Relaxed structures: Fm-3m PrH2(111) on Pnnm Bi2O2S(021)

4 cells of PrH2(111) on 1 of Bi2O2S(021), with [10-1] along [100]; the film is strained by +4.4% and −1.2% in the plane and −0.5% along its normal. The learned potential PET-MAD placed the film on the substrate, for up to three pairs of terminations. DFT then relaxed up to 6 Å on each side of the interface, with the rest of the substrate held and the rest of the film rigid, and the same atoms of each slab alone.

The interface (28 Bi, 32 H, 28 O, 16 Pr and 14 S atoms), relaxed in r2SCAN+rVV10:
118
Lattice="3.8705 0 0 0 14.1764 0 0 0 50.4" pbc="T T F"
Bi 0.029 5.684 7.553
O 2.134 4.414 7.962
S 2.166 7.659 8.192
O 1.696 11.389 8.267
Bi 3.377 10.323 8.972
Bi 1.692 13.442 9.165
O 0.183 5.292 9.664
O 3.646 12.47 9.783
S 0.045 1.785 9.866
Bi 2.152 3.995 10.064
Bi 0.267 7.282 10.759
S 2.084 9.873 11.338
O 2.166 6.297 11.433
O 1.724 13.399 11.358
Bi 3.584 12.418 12.127
Bi 1.506 1.493 12.334
O 3.647 0.263 13.019
S 0 3.799 13.024
O 0.223 7.334 13.03
Bi 2.25 6.272 13.713
Bi 0.315 9.451 13.948
O 1.712 1.284 14.642
O 2.159 8.389 14.631
S 1.935 11.925 14.637
Bi 3.556 0.222 15.326
Bi 1.621 3.4 15.561
O 3.647 2.339 16.244
S 0 5.874 16.25
O 0.223 9.41 16.255
Bi 2.25 8.348 16.938
Bi 0.315 11.526 17.174
O 1.712 3.359 17.868
O 2.159 10.465 17.857
S 1.935 14 17.862
Bi 3.556 2.298 18.551
Bi 1.621 5.476 18.787
O 3.647 4.414 19.47
S 0 7.95 19.475
O 0.223 11.485 19.481
Bi 2.25 10.424 20.164
Bi 0.315 13.602 20.399
S 1.935 1.899 21.088
O 1.712 5.435 21.093
O 2.159 12.54 21.082
Bi 3.556 4.373 21.777
Bi 1.621 7.552 22.012
O 3.647 6.49 22.695
S 0 10.025 22.701
O 0.223 13.561 22.706
Bi 2.25 12.499 23.389
Bi 0.315 1.501 23.625
S 1.784 4.163 24.195
O 2.147 0.457 24.269
O 1.754 7.412 24.365
Bi 3.685 6.197 24.873
Bi 1.778 9.383 25.48
O 0.197 1.553 25.873
O 3.755 8.347 26.117
S 0.049 11.906 26.515
Bi 2.134 0.796 26.593
O 2.093 2.857 27.459
O 1.856 9.314 27.766
Bi 0.219 3.984 27.877
Bi 3.798 8.228 28.497
Bi 1.612 11.404 28.61
S 1.926 5.939 29.005
O 0.047 10.194 29.607
Bi 2.024 1.347 29.741
O 0.134 2.81 29.677
S 0.108 13.445 30.221
H 0.038 7.728 31.233
H 1.986 11.296 31.6
H 2.015 4.119 31.653
Pr 1.988 6.459 31.984
Pr 0.049 10.038 32.019
Pr 0.083 2.925 32.156
Pr 2.021 13.496 32.397
H 0.059 5.252 32.835
H 1.988 8.793 32.786
H 2.018 1.917 33.062
H 0.077 12.244 33.054
H 0.087 0.615 33.199
H 1.998 6.42 34.437
H 0.063 9.969 34.512
H 0.068 2.943 34.599
H 2.007 13.501 34.713
Pr 0.063 5.25 35.295
Pr 1.998 8.741 35.267
Pr 2 1.71 35.385
Pr 0.071 12.206 35.414
H 1.999 4.032 36.117
H 0.063 7.536 36.128
H 2.005 11.024 36.145
H 0.067 0.457 36.157
H 2.002 1.653 37.701
H 0.066 5.197 37.701
H 2.002 8.742 37.701
H 0.066 12.286 37.701
Pr 0.065 0.422 38.536
Pr 2 3.966 38.536
Pr 0.065 7.51 38.536
Pr 2 11.054 38.536
H 0.066 2.743 39.386
H 2.001 6.287 39.386
H 0.066 9.831 39.386
H 2.001 13.375 39.386
H 0.065 0.423 40.996
H 2 3.967 40.996
H 0.065 7.511 40.996
H 2 11.055 40.996
Pr 0.066 2.743 41.732
Pr 2.002 6.287 41.732
Pr 0.066 9.831 41.732
Pr 2.002 13.375 41.732
H 2 1.526 42.629
H 0.065 5.069 42.629
H 2 8.614 42.629
H 0.065 12.158 42.629

The slab of Pnnm Bi2O2S(021) alone (28 Bi, 28 O and 14 S atoms), relaxed in r2SCAN+rVV10:
70
Lattice="3.8705 0 0 0 14.1764 0 0 0 35.84" pbc="T T F"
Bi 0.029 5.684 6.806
O 2.134 4.414 7.215
S 2.166 7.659 7.444
O 1.696 11.389 7.519
Bi 3.377 10.323 8.224
Bi 1.692 13.442 8.417
O 0.183 5.292 8.916
O 3.646 12.47 9.035
S 0.045 1.785 9.118
Bi 2.152 3.995 9.316
Bi 0.267 7.282 10.012
S 2.084 9.873 10.59
O 1.724 13.399 10.61
O 2.166 6.297 10.685
Bi 3.584 12.418 11.38
Bi 1.506 1.493 11.586
O 3.647 0.263 12.271
S 0 3.799 12.276
O 0.223 7.334 12.282
Bi 2.25 6.272 12.965
Bi 0.315 9.451 13.2
O 1.712 1.284 13.895
O 2.159 8.389 13.884
S 1.935 11.925 13.889
Bi 3.556 0.222 14.578
Bi 1.621 3.4 14.813
O 3.647 2.339 15.496
S 0 5.874 15.502
O 0.223 9.41 15.507
Bi 2.25 8.348 16.191
Bi 0.315 11.526 16.426
O 1.712 3.359 17.12
O 2.159 10.465 17.109
S 1.935 14 17.115
Bi 3.556 2.298 17.803
Bi 1.621 5.476 18.039
O 3.647 4.414 18.722
S 0 7.95 18.727
O 0.223 11.485 18.733
Bi 2.25 10.424 19.416
Bi 0.315 13.602 19.651
S 1.935 1.899 20.34
O 1.712 5.435 20.346
O 2.159 12.54 20.335
Bi 3.556 4.373 21.029
Bi 1.621 7.552 21.264
O 3.647 6.49 21.947
S 0 10.025 21.953
O 0.223 13.561 21.958
Bi 2.25 12.499 22.642
Bi 0.315 1.501 22.877
O 2.169 0.438 23.523
S 1.89 4.074 23.48
O 1.737 7.479 23.561
Bi 3.483 6.245 24.211
Bi 1.672 9.499 24.446
O 0.234 1.476 25.134
O 3.685 8.542 25.234
S 0.175 12.071 25.27
Bi 2.201 0.513 25.814
Bi 0.226 3.821 26.594
S 2.004 5.974 26.777
O 1.741 9.476 26.798
O 2.123 2.482 26.949
Bi 3.655 8.503 27.413
Bi 1.462 11.61 27.606
O 3.66 10.549 28.322
S 0.225 0.123 28.403
O 0.212 3.373 28.668
Bi 1.978 2.068 29.048

The strained slab of Fm-3m PrH2(111) alone (32 H and 16 Pr atoms), relaxed in r2SCAN+rVV10:
48
Lattice="3.8705 0 0 0 14.1764 0 0 0 25.6" pbc="T T F"
H 0.068 0.585 7.218
H 2.004 4.129 7.218
H 0.068 7.673 7.218
H 2.004 11.217 7.218
Pr 0.068 2.922 8.145
Pr 2.004 6.466 8.145
Pr 0.069 10.01 8.145
Pr 2.004 13.555 8.145
H 2.004 1.694 8.803
H 0.069 5.238 8.803
H 2.004 8.782 8.803
H 0.069 12.327 8.803
H 0.069 2.885 10.442
H 2.004 6.429 10.442
H 0.069 9.974 10.442
H 2.004 13.518 10.442
Pr 2.004 1.655 11.229
Pr 0.069 5.199 11.229
Pr 2.004 8.743 11.229
Pr 0.069 12.287 11.229
H 0.069 0.44 12.044
H 2.004 3.985 12.044
H 0.069 7.529 12.044
H 2.004 11.073 12.044
H 2.005 1.651 13.603
H 0.069 5.195 13.603
H 2.005 8.739 13.603
H 0.069 12.284 13.603
Pr 0.068 0.42 14.438
Pr 2.003 3.964 14.438
Pr 0.068 7.508 14.438
Pr 2.003 11.052 14.438
H 0.069 2.741 15.288
H 2.004 6.285 15.288
H 0.069 9.829 15.288
H 2.004 13.373 15.288
H 0.068 0.42 16.898
H 2.003 3.965 16.898
H 0.068 7.509 16.898
H 2.003 11.053 16.898
Pr 0.07 2.741 17.634
Pr 2.005 6.285 17.634
Pr 0.07 9.829 17.634
Pr 2.005 13.373 17.634
H 2.003 1.523 18.531
H 0.068 5.067 18.531
H 2.003 8.611 18.531
H 0.068 12.156 18.531
